Relaxed surfaces of La3SbI3 (I4132)

Miller indices refer to the conventional cell with roughly a = 12.8 Å. A slab's termination, or an adsorbate's site, needn't be the most stable one. Unless it was free, the lattice is the bulk crystal's, which may come from another functional.

A (100) slab with H added as an adsorbate (1 H, 24 I, 24 La and 8 Sb atoms), relaxed in RPBE with the first 40 atoms held:
57
Lattice="13.2127 0 0 0 13.2127 0 0 0 25.8754" pbc="T T F"
I 11.723 1.678 6.335
I 1.49 4.929 6.335
Sb 11.561 8.328 6.349
Sb 1.652 11.491 6.349
I 4.972 8.199 6.538
I 8.24 11.62 6.538
I 4.914 1.596 6.606
I 8.298 5.011 6.606
La 1.693 1.302 6.992
La 11.519 5.304 6.992
La 1.461 8.415 6.959
La 11.752 11.404 6.959
La 8.458 8.31 7.084
La 4.755 11.509 7.084
La 11.443 8.306 9.676
La 1.77 11.513 9.676
La 5.108 8.416 9.935
La 8.105 11.403 9.935
La 4.897 1.427 10.033
I 8.267 1.654 10.02
I 4.946 4.952 10.02
La 8.316 5.179 10.033
I 1.553 1.654 10.166
I 11.66 4.953 10.166
I 1.647 8.198 10.189
Sb 8.274 8.292 10.2
Sb 4.938 11.527 10.2
I 11.565 11.621 10.189
I 11.565 1.592 13.187
Sb 4.938 1.686 13.176
Sb 8.274 4.92 13.176
I 1.647 5.014 13.187
I 11.66 8.26 13.21
I 1.553 11.559 13.21
La 8.316 8.034 13.342
La 4.897 11.785 13.342
La 8.105 1.809 13.441
La 5.108 4.797 13.441
I 4.946 8.261 13.355
I 8.267 11.559 13.355
La 11.422 4.905 13.612
La 1.757 1.698 13.709
H 9.323 8.616 15.269
La 4.746 1.704 16.292
La 11.766 1.819 16.404
La 1.467 4.821 16.405
La 8.407 4.899 16.357
La 1.623 11.93 16.393
La 11.07 8.02 16.467
I 8.24 1.611 16.818
I 4.932 5.028 16.82
I 4.859 11.605 16.761
Sb 11.564 4.927 16.878
I 1.21 8.363 16.939
Sb 1.654 1.754 17.035
I 11.654 11.664 17.134
I 8.439 7.568 18.286

A (100) slab with H added as an adsorbate (1 H, 24 I, 24 La and 8 Sb atoms), relaxed in RPBE with the first 40 atoms held:
57
Lattice="13.2127 0 0 0 13.2127 0 0 0 25.8754" pbc="T T F"
I 11.723 1.678 6.335
I 1.49 4.929 6.335
Sb 11.561 8.328 6.349
Sb 1.652 11.491 6.349
I 4.972 8.199 6.538
I 8.24 11.62 6.538
I 4.914 1.596 6.606
I 8.298 5.011 6.606
La 1.693 1.302 6.992
La 11.519 5.304 6.992
La 1.461 8.415 6.959
La 11.752 11.404 6.959
La 8.458 8.31 7.084
La 4.755 11.509 7.084
La 11.443 8.306 9.676
La 1.77 11.513 9.676
La 5.108 8.416 9.935
La 8.105 11.403 9.935
La 4.897 1.427 10.033
I 8.267 1.654 10.02
I 4.946 4.952 10.02
La 8.316 5.179 10.033
I 1.553 1.654 10.166
I 11.66 4.953 10.166
I 1.647 8.198 10.189
Sb 8.274 8.292 10.2
Sb 4.938 11.527 10.2
I 11.565 11.621 10.189
I 11.565 1.592 13.187
Sb 4.938 1.686 13.176
Sb 8.274 4.92 13.176
I 1.647 5.014 13.187
I 11.66 8.26 13.21
I 1.553 11.559 13.21
La 8.316 8.034 13.342
La 4.897 11.785 13.342
La 8.105 1.809 13.441
La 5.108 4.797 13.441
I 4.946 8.261 13.355
I 8.267 11.559 13.355
La 11.434 4.902 13.631
La 1.763 1.7 13.706
La 4.779 1.706 16.295
La 8.454 4.884 16.287
La 11.797 1.822 16.406
La 1.52 4.801 16.412
La 1.707 11.932 16.39
I 8.237 8.189 16.704
I 8.264 1.593 16.833
I 5 5.013 16.829
I 4.935 11.627 16.759
Sb 11.595 4.929 16.918
La 11.546 8.079 16.851
I 1.61 8.338 16.906
Sb 1.688 1.745 17.034
I 11.734 11.661 17.021
H 11.278 8.31 18.906

A (100) slab with H added as an adsorbate (1 H, 24 I, 24 La and 8 Sb atoms), relaxed in RPBE with the first 40 atoms held:
57
Lattice="13.2127 0 0 0 13.2127 0 0 0 25.8754" pbc="T T F"
I 11.723 1.678 6.335
I 1.49 4.929 6.335
Sb 11.561 8.328 6.349
Sb 1.652 11.491 6.349
I 4.972 8.199 6.538
I 8.24 11.62 6.538
I 4.914 1.596 6.606
I 8.298 5.011 6.606
La 1.693 1.302 6.992
La 11.519 5.304 6.992
La 1.461 8.415 6.959
La 11.752 11.404 6.959
La 8.458 8.31 7.084
La 4.755 11.509 7.084
La 11.443 8.306 9.676
La 1.77 11.513 9.676
La 5.108 8.416 9.935
La 8.105 11.403 9.935
La 4.897 1.427 10.033
I 8.267 1.654 10.02
I 4.946 4.952 10.02
La 8.316 5.179 10.033
I 1.553 1.654 10.166
I 11.66 4.953 10.166
I 1.647 8.198 10.189
Sb 8.274 8.292 10.2
Sb 4.938 11.527 10.2
I 11.565 11.621 10.189
I 11.565 1.592 13.187
Sb 4.938 1.686 13.176
Sb 8.274 4.92 13.176
I 1.647 5.014 13.187
I 11.66 8.26 13.21
I 1.553 11.559 13.21
La 8.316 8.034 13.342
La 4.897 11.785 13.342
La 8.105 1.809 13.441
La 5.108 4.797 13.441
I 4.946 8.261 13.355
I 8.267 11.559 13.355
La 1.786 1.69 13.697
La 11.46 4.932 13.788
H 10.217 6.302 15.203
La 4.815 1.69 16.289
La 8.576 4.961 16.302
La 11.828 1.709 16.437
La 1.518 4.768 16.43
La 11.546 7.747 16.425
La 1.749 11.881 16.384
I 8.299 1.623 16.826
I 5.04 5.005 16.837
I 8.328 8.251 16.812
I 4.971 11.604 16.763
Sb 1.724 1.688 17.024
I 1.527 8.246 17.024
I 11.794 11.506 17.102
Sb 11.666 4.727 17.213

A (100) slab with OH added as an adsorbate (1 H, 24 I, 24 La, 1 O and 8 Sb atoms), relaxed in RPBE with the first 40 atoms held:
58
Lattice="13.2127 0 0 0 13.2127 0 0 0 25.8754" pbc="T T F"
I 11.723 1.678 6.335
I 1.49 4.929 6.335
Sb 11.561 8.328 6.349
Sb 1.652 11.491 6.349
I 4.972 8.199 6.538
I 8.24 11.62 6.538
I 4.914 1.596 6.606
I 8.298 5.011 6.606
La 1.693 1.302 6.992
La 11.519 5.304 6.992
La 1.461 8.415 6.959
La 11.752 11.404 6.959
La 8.458 8.31 7.084
La 4.755 11.509 7.084
La 11.443 8.306 9.676
La 1.77 11.513 9.676
La 5.108 8.416 9.935
La 8.105 11.403 9.935
La 4.897 1.427 10.033
I 8.267 1.654 10.02
I 4.946 4.952 10.02
La 8.316 5.179 10.033
I 1.553 1.654 10.166
I 11.66 4.953 10.166
I 1.647 8.198 10.189
Sb 8.274 8.292 10.2
Sb 4.938 11.527 10.2
I 11.565 11.621 10.189
I 11.565 1.592 13.187
Sb 4.938 1.686 13.176
Sb 8.274 4.92 13.176
I 1.647 5.014 13.187
I 11.66 8.26 13.21
I 1.553 11.559 13.21
La 8.316 8.034 13.342
La 4.897 11.785 13.342
La 8.105 1.809 13.441
La 5.108 4.797 13.441
I 4.946 8.261 13.355
I 8.267 11.559 13.355
La 11.433 4.898 13.61
La 1.762 1.702 13.713
La 4.781 1.715 16.294
La 8.445 4.872 16.279
La 11.809 1.851 16.399
La 1.526 4.81 16.402
La 1.712 11.957 16.381
I 8.225 8.185 16.706
I 8.27 1.592 16.839
I 5.001 5.023 16.832
I 4.939 11.638 16.766
Sb 11.593 4.964 16.884
I 1.636 8.375 16.901
I 11.724 11.706 17.005
Sb 1.695 1.765 17.05
La 11.55 8.146 17.068
O 11.409 8.347 19.142
H 11.361 8.344 20.107

A (100) slab with OH added as an adsorbate (1 H, 24 I, 24 La, 1 O and 8 Sb atoms), relaxed in RPBE with the first 40 atoms held:
58
Lattice="13.2127 0 0 0 13.2127 0 0 0 25.8754" pbc="T T F"
I 11.723 1.678 6.335
I 1.49 4.929 6.335
Sb 11.561 8.328 6.349
Sb 1.652 11.491 6.349
I 4.972 8.199 6.538
I 8.24 11.62 6.538
I 4.914 1.596 6.606
I 8.298 5.011 6.606
La 1.693 1.302 6.992
La 11.519 5.304 6.992
La 1.461 8.415 6.959
La 11.752 11.404 6.959
La 8.458 8.31 7.084
La 4.755 11.509 7.084
La 11.443 8.306 9.676
La 1.77 11.513 9.676
La 5.108 8.416 9.935
La 8.105 11.403 9.935
La 4.897 1.427 10.033
I 8.267 1.654 10.02
I 4.946 4.952 10.02
La 8.316 5.179 10.033
I 1.553 1.654 10.166
I 11.66 4.953 10.166
I 1.647 8.198 10.189
Sb 8.274 8.292 10.2
Sb 4.938 11.527 10.2
I 11.565 11.621 10.189
I 11.565 1.592 13.187
Sb 4.938 1.686 13.176
Sb 8.274 4.92 13.176
I 1.647 5.014 13.187
I 11.66 8.26 13.21
I 1.553 11.559 13.21
La 8.316 8.034 13.342
La 4.897 11.785 13.342
La 8.105 1.809 13.441
La 5.108 4.797 13.441
I 4.946 8.261 13.355
I 8.267 11.559 13.355
La 1.793 1.719 13.61
La 11.451 4.917 13.707
O 4.167 11.076 15.54
H 4.822 10.882 16.234
La 8.451 4.907 16.292
La 4.793 1.802 16.368
La 11.734 1.808 16.408
La 1.43 4.845 16.404
La 11.585 7.903 16.398
La 2.166 11.882 16.51
I 8.265 1.582 16.821
I 4.962 5.064 16.82
I 8.344 8.231 16.76
Sb 1.629 1.751 16.871
Sb 11.54 4.87 17.035
I 12.041 11.492 16.982
I 1.522 8.17 17.232
I 4.613 12.558 18.637

A (100) slab with OH added as an adsorbate (1 H, 24 I, 24 La, 1 O and 8 Sb atoms), relaxed in RPBE with the first 40 atoms held:
58
Lattice="13.2127 0 0 0 13.2127 0 0 0 25.8754" pbc="T T F"
I 11.723 1.678 6.335
I 1.49 4.929 6.335
Sb 11.561 8.328 6.349
Sb 1.652 11.491 6.349
I 4.972 8.199 6.538
I 8.24 11.62 6.538
I 4.914 1.596 6.606
I 8.298 5.011 6.606
La 1.693 1.302 6.992
La 11.519 5.304 6.992
La 1.461 8.415 6.959
La 11.752 11.404 6.959
La 8.458 8.31 7.084
La 4.755 11.509 7.084
La 11.443 8.306 9.676
La 1.77 11.513 9.676
La 5.108 8.416 9.935
La 8.105 11.403 9.935
La 4.897 1.427 10.033
I 8.267 1.654 10.02
I 4.946 4.952 10.02
La 8.316 5.179 10.033
I 1.553 1.654 10.166
I 11.66 4.953 10.166
I 1.647 8.198 10.189
Sb 8.274 8.292 10.2
Sb 4.938 11.527 10.2
I 11.565 11.621 10.189
I 11.565 1.592 13.187
Sb 4.938 1.686 13.176
Sb 8.274 4.92 13.176
I 1.647 5.014 13.187
I 11.66 8.26 13.21
I 1.553 11.559 13.21
La 8.316 8.034 13.342
La 4.897 11.785 13.342
La 8.105 1.809 13.441
La 5.108 4.797 13.441
I 4.946 8.261 13.355
I 8.267 11.559 13.355
La 11.442 4.897 13.565
La 1.766 1.698 13.709
O 8.789 7.874 15.769
La 4.767 1.74 16.297
La 8.525 5.247 16.319
La 11.798 1.79 16.399
La 1.554 4.826 16.404
La 1.637 11.941 16.392
H 8.28 8.328 16.467
La 11.174 7.923 16.563
I 8.246 1.827 16.839
Sb 11.656 4.883 16.816
I 5.007 5.096 16.813
I 4.887 11.633 16.755
Sb 1.682 1.758 17.039
I 1.272 8.354 17.003
I 11.639 11.622 17.044
I 9.109 7.375 19.047

A (100) slab (24 I, 24 La and 8 Sb atoms), relaxed in RPBE with the first 40 atoms held:
56
Lattice="13.2127 0 0 0 13.2127 0 0 0 25.8754" pbc="T T F"
I 11.723 1.678 6.335
I 1.49 4.929 6.335
Sb 11.561 8.328 6.349
Sb 1.652 11.491 6.349
I 4.972 8.199 6.538
I 8.24 11.62 6.538
I 4.914 1.596 6.606
I 8.298 5.011 6.606
La 1.693 1.302 6.992
La 11.519 5.304 6.992
La 1.461 8.415 6.959
La 11.752 11.404 6.959
La 8.458 8.31 7.084
La 4.755 11.509 7.084
La 11.443 8.306 9.676
La 1.77 11.513 9.676
La 5.108 8.416 9.935
La 8.105 11.403 9.935
La 4.897 1.427 10.033
I 8.267 1.654 10.02
I 4.946 4.952 10.02
La 8.316 5.179 10.033
I 1.553 1.654 10.166
I 11.66 4.953 10.166
I 1.647 8.198 10.189
Sb 8.274 8.292 10.2
Sb 4.938 11.527 10.2
I 11.565 11.621 10.189
I 11.565 1.592 13.187
Sb 4.938 1.686 13.176
Sb 8.274 4.92 13.176
I 1.647 5.014 13.187
I 11.66 8.26 13.21
I 1.553 11.559 13.21
La 8.316 8.034 13.342
La 4.897 11.785 13.342
La 8.105 1.809 13.441
La 5.108 4.797 13.441
I 4.946 8.261 13.355
I 8.267 11.559 13.355
La 1.767 1.699 13.701
La 11.446 4.906 13.7
La 4.757 1.702 16.29
La 8.452 4.901 16.289
La 11.75 1.798 16.417
La 1.458 4.803 16.416
La 11.513 7.891 16.383
La 1.695 11.924 16.384
I 8.237 1.592 16.837
I 4.973 5.011 16.837
I 8.297 8.2 16.77
I 4.913 11.616 16.772
Sb 1.652 1.731 17.028
Sb 11.556 4.871 17.028
I 1.479 8.279 17.035
I 11.726 11.537 17.041
